Relaxed structures: P63/mmc BN(0001) on P63mc GaN(0001)A

7 cells of BN(0001) on 4 of GaN(0001)A, with [1-540] along [11-20]; the film is strained by −3.9% and −3.9% in the plane and −2.0% along its normal. The learned potential PET-MAD placed the film on the substrate, for up to three pairs of terminations. DFT then relaxed up to 6 Å on each side of the interface, with the rest of the substrate held and the rest of the film rigid, and the same atoms of each slab alone.

The strained slab of P63/mmc BN(0001) alone (42 B and 42 N atoms), relaxed in r2SCAN+rVV10:
84
Lattice="6.3647 0 0 -3.1824 5.512 0 0 0 30.24" pbc="T T F"
N 5.177 0.217 7.011
B 2.449 0.742 7.022
N 1.085 1.004 7.014
B 4.723 1.53 7.017
N 3.359 1.792 7.021
B 0.631 2.317 7.015
N -0.733 2.579 7.008
B 2.904 3.104 7.022
N 1.54 3.367 7.014
B -1.188 3.892 7.018
N 3.813 4.154 7.019
B 1.086 4.679 7.017
N -0.279 4.941 7.017
B -3.006 5.467 7.017
B 5.175 0.21 10.288
N 2.447 0.735 10.289
B 1.083 0.998 10.289
N 4.72 1.523 10.287
B 3.356 1.785 10.289
N 0.629 2.31 10.287
B -0.735 2.573 10.288
N 2.902 3.098 10.29
B 1.538 3.36 10.289
N -1.19 3.885 10.288
B 3.811 4.148 10.289
N 1.083 4.673 10.288
B -0.281 4.935 10.289
N -3.009 5.46 10.289
N 5.179 0.228 13.538
B 2.451 0.753 13.537
N 1.087 1.015 13.538
B 4.724 1.541 13.537
N 3.36 1.803 13.538
B 0.632 2.328 13.537
N -0.731 2.59 13.538
B 2.906 3.116 13.537
N 1.542 3.378 13.538
B -1.186 3.903 13.537
N 3.815 4.165 13.538
B 1.087 4.691 13.537
N -0.277 4.952 13.538
B -3.005 5.478 13.537
B 5.179 0.227 16.709
N 2.451 0.751 16.709
B 1.087 1.014 16.709
N 4.724 1.539 16.709
B 3.36 1.802 16.709
N 0.633 2.326 16.709
B -0.731 2.589 16.709
N 2.906 3.114 16.709
B 1.542 3.377 16.709
N -1.186 3.901 16.709
B 3.815 4.164 16.709
N 1.087 4.689 16.709
B -0.277 4.951 16.709
N -3.004 5.476 16.709
B 2.442 0.725 19.949
B 4.715 1.513 19.949
B 0.624 2.3 19.949
B 2.897 3.088 19.949
B -1.195 3.875 19.949
B 1.078 4.663 19.949
B -3.014 5.45 19.949
N 5.17 0.2 19.95
N 1.078 0.988 19.95
N 3.352 1.775 19.95
N -0.74 2.563 19.95
N 1.533 3.35 19.95
N 3.806 4.138 19.95
N -0.286 4.925 19.95
B 5.18 0.234 23.225
N 2.452 0.758 23.219
B 1.088 1.021 23.225
N 4.725 1.546 23.219
B 3.361 1.808 23.225
N 0.634 2.333 23.219
B -0.73 2.596 23.225
N 2.907 3.121 23.219
B 1.543 3.383 23.225
N -1.185 3.908 23.219
B 3.816 4.171 23.225
N 1.088 4.696 23.219
B -0.275 4.958 23.225
N -3.003 5.483 23.219

The interface (42 B, 36 Ga and 78 N atoms), relaxed in r2SCAN+rVV10:
156
Lattice="6.3647 0 0 -3.1824 5.512 0 0 0 56" pbc="T T F"
Ga 3.207 3.675 6.909
N 3.183 3.672 8.841
N 1.587 0.918 8.988
N 4.774 0.918 8.987
N -0.002 3.671 8.989
Ga -0.001 1.836 9.381
Ga 3.182 1.805 9.433
Ga -1.565 4.608 9.434
Ga 1.565 4.607 9.431
N 0.001 1.837 11.445
N 3.183 1.847 11.441
N -1.599 4.588 11.442
N 1.6 4.588 11.441
Ga 1.589 0.92 12.014
Ga 4.778 0.92 12.013
Ga 0.001 3.671 12.014
Ga 3.183 3.675 12.038
N 1.591 0.919 13.997
N 4.774 0.919 13.997
N 0 3.675 13.997
N 3.182 3.675 13.997
Ga 0 1.837 14.636
Ga 3.182 1.837 14.636
Ga -1.591 4.593 14.636
Ga 1.591 4.593 14.636
N 0 1.837 16.589
N 3.182 1.837 16.589
N -1.591 4.593 16.589
N 1.591 4.593 16.589
Ga 1.591 0.919 17.228
Ga 4.774 0.919 17.228
Ga 0 3.675 17.228
Ga 3.182 3.675 17.228
N 1.591 0.919 19.18
N 4.774 0.919 19.18
N 0 3.675 19.18
N 3.182 3.675 19.18
Ga 0 1.837 19.819
Ga 3.182 1.837 19.819
Ga -1.591 4.593 19.819
Ga 1.591 4.593 19.819
N 0 1.837 21.771
N 3.182 1.837 21.771
N -1.591 4.593 21.771
N 1.591 4.593 21.771
Ga 1.591 0.919 22.41
Ga 4.774 0.919 22.41
Ga 0 3.675 22.41
Ga 3.182 3.675 22.41
N 1.591 0.919 24.363
N 4.774 0.919 24.363
N 0 3.675 24.363
N 3.182 3.675 24.363
Ga 0 1.837 25.002
Ga 3.182 1.837 25.002
Ga -1.591 4.593 25.002
Ga 1.591 4.593 25.002
N 1.589 4.587 26.935
N -0.009 1.835 26.965
N 3.18 1.842 26.966
N -1.591 4.582 26.962
Ga 1.587 0.909 27.507
Ga 4.765 0.875 27.618
Ga 0.031 3.69 27.636
Ga 3.151 3.699 27.639
N 1.586 0.907 29.559
N 4.753 0.883 29.562
N 0.018 3.663 29.579
N 3.17 3.691 29.586
Ga -0.058 1.837 29.823
Ga 3.216 1.867 29.818
Ga -1.578 4.534 29.893
N -1.45 4.74 32.491
B 1.28 0.553 32.656
N -0.087 0.817 32.705
B -0.084 4.485 32.745
N 2.184 1.6 32.834
B 4.003 3.704 32.791
B 2.182 5.273 32.806
N 3.999 0.026 32.859
B 3.551 1.339 32.885
B -0.539 2.126 32.869
N 4.461 2.395 32.937
B 1.733 2.92 32.934
N 0.365 3.18 32.936
N 2.649 3.971 32.948
N 1.268 0.511 36.08
B -0.096 0.773 36.121
N 3.541 1.299 36.138
B 2.178 1.561 36.118
N -0.55 2.086 36.139
N 1.723 2.873 36.141
B 0.359 3.136 36.138
B 2.632 3.923 36.149
N -0.096 4.449 36.138
B -1.459 4.711 36.129
N 2.178 5.236 36.146
B 0.814 5.498 36.139
B 4.451 2.349 36.152
N 3.997 3.661 36.163
B 1.274 0.513 39.379
N -0.09 0.775 39.38
B 3.547 1.301 39.379
N 2.184 1.563 39.38
B -0.544 2.088 39.379
N 4.457 2.35 39.38
B 1.729 2.876 39.379
N 0.365 3.138 39.38
B 4.002 3.663 39.379
N 2.638 3.925 39.38
B -0.09 4.45 39.379
N -1.453 4.713 39.38
B 2.183 5.238 39.379
N 0.82 5.5 39.38
N 1.274 0.511 42.551
B -0.09 0.774 42.551
N 3.547 1.299 42.551
B 2.183 1.562 42.551
N -0.544 2.086 42.551
B 4.457 2.349 42.551
N 1.729 2.874 42.551
B 0.365 3.136 42.551
N 4.002 3.661 42.551
B 2.638 3.924 42.551
N -0.09 4.449 42.551
B -1.454 4.711 42.551
N 2.183 5.236 42.551
B 0.82 5.499 42.551
B 1.265 0.485 45.792
N -0.098 0.748 45.792
B 3.538 1.273 45.792
N 2.175 1.535 45.792
B -0.553 2.06 45.792
N 4.448 2.323 45.792
B 1.72 2.848 45.792
N 0.356 3.11 45.792
B 3.993 3.635 45.792
N 2.629 3.898 45.792
B -0.099 4.423 45.792
N -1.462 4.685 45.792
B 2.174 5.21 45.792
N 0.811 5.473 45.792
N 1.275 0.519 49.061
B -0.089 0.781 49.067
N 3.549 1.306 49.061
B 2.185 1.569 49.067
N -0.543 2.093 49.061
B 4.458 2.356 49.067
N 1.73 2.881 49.061
B 0.366 3.143 49.067
N 4.003 3.668 49.061
B 2.639 3.931 49.067
N -0.088 4.456 49.061
B -1.452 4.718 49.067
N 2.185 5.243 49.061
B 0.821 5.506 49.067
